Relaxed structures: In0.125Ga0.875As/Al0.5Ga0.5As on GaAs(001)

Each layer is strained to the substrate's lattice, and an alloy is one quasirandom cell.

A superlattice of the two layers (Al12As48Ga32In4), relaxed in r2SCAN:
96
Lattice="7.9917 0 0 0 7.9917 0 0 0 34.2609" pbc="T T T"
Ga 0.022 4.023 0.714
Ga 3.976 4.017 0.729
In 0.024 7.979 0.713
Ga 3.971 7.972 0.73
As 5.999 4.093 2.092
As 1.996 4.002 2.188
As 5.904 7.896 2.174
As 2.084 0.005 2.272
In 5.985 2.019 3.63
Ga 2.011 5.982 3.648
Ga 5.98 5.976 3.637
Ga 2.016 2.02 3.651
As 0.089 1.999 5.136
As 3.998 5.979 5.077
As 7.989 5.993 5.056
As 3.914 2.007 5.157
Ga 0.016 4.012 6.511
Ga 3.985 4.01 6.512
Ga 0.015 7.976 6.512
Ga 3.983 7.973 6.514
As 5.995 0 7.923
As 2.013 4.009 7.923
As 5.983 3.997 7.903
As 1.999 7.979 7.943
Ga 2.014 2.012 9.334
Ga 5.979 2.011 9.334
Ga 2.013 5.981 9.334
Ga 5.977 5.981 9.332
As 0.002 2.085 10.711
As 0.011 5.91 10.689
As 3.996 1.993 10.79
As 3.981 5.996 10.769
Ga 0.022 4.012 12.195
Ga 3.983 4.008 12.197
In 0.023 7.981 12.218
Ga 3.977 7.976 12.212
As 5.998 4.082 13.571
As 2.005 3.994 13.657
As 5.898 7.897 13.674
As 2.095 0.005 13.76
Ga 2.025 2.025 15.134
In 5.983 2.023 15.127
Ga 2.019 5.97 15.121
Ga 5.974 5.962 15.12
As 0.002 5.989 16.521
As 0.099 1.997 16.617
As 3.995 5.962 16.565
As 3.912 2.018 16.658
Ga 0.021 4.016 17.982
Ga 3.978 4.013 18.035
Al 0.021 7.967 17.976
Ga 3.978 7.965 17.988
As 1.986 4.016 19.441
As 6.007 3.994 19.397
As 1.993 7.966 19.421
As 5.999 7.989 19.378
Al 1.995 1.992 20.812
Al 5.995 1.992 20.806
Al 1.995 5.995 20.85
Ga 5.995 5.994 20.806
As 3.997 1.994 22.22
As 7.989 1.994 22.225
As 4.005 5.997 22.236
As 7.981 5.996 22.241
Al 4 0.003 23.647
Al 7.987 0.001 23.643
Ga 4 3.995 23.643
Al 7.987 3.993 23.637
As 1.994 0.002 25.047
As 5.996 0.002 25.053
As 1.994 3.993 25.051
As 5.996 3.993 25.056
Al 1.992 1.995 26.464
Ga 5.994 1.996 26.468
Ga 1.994 5.995 26.463
Ga 5.995 5.995 26.465
As 3.994 1.988 27.863
As 7.989 1.995 27.882
As 3.995 6.004 27.868
As 7.989 5.999 27.887
Ga 3.999 3.994 29.249
Ga 3.999 0.003 29.296
Al 7.984 0.004 29.305
Ga 7.985 3.995 29.293
As 1.997 0.014 30.711
As 5.989 0.005 30.729
As 2.022 3.986 30.671
As 5.966 3.991 30.689
Al 2.019 2.019 32.121
Al 5.967 2.016 32.134
Al 2.016 5.978 32.069
Ga 5.964 5.976 32.118
As 0.02 5.906 33.443
As 0.002 2.099 33.483
As 3.963 5.993 33.543
As 3.988 2 33.585
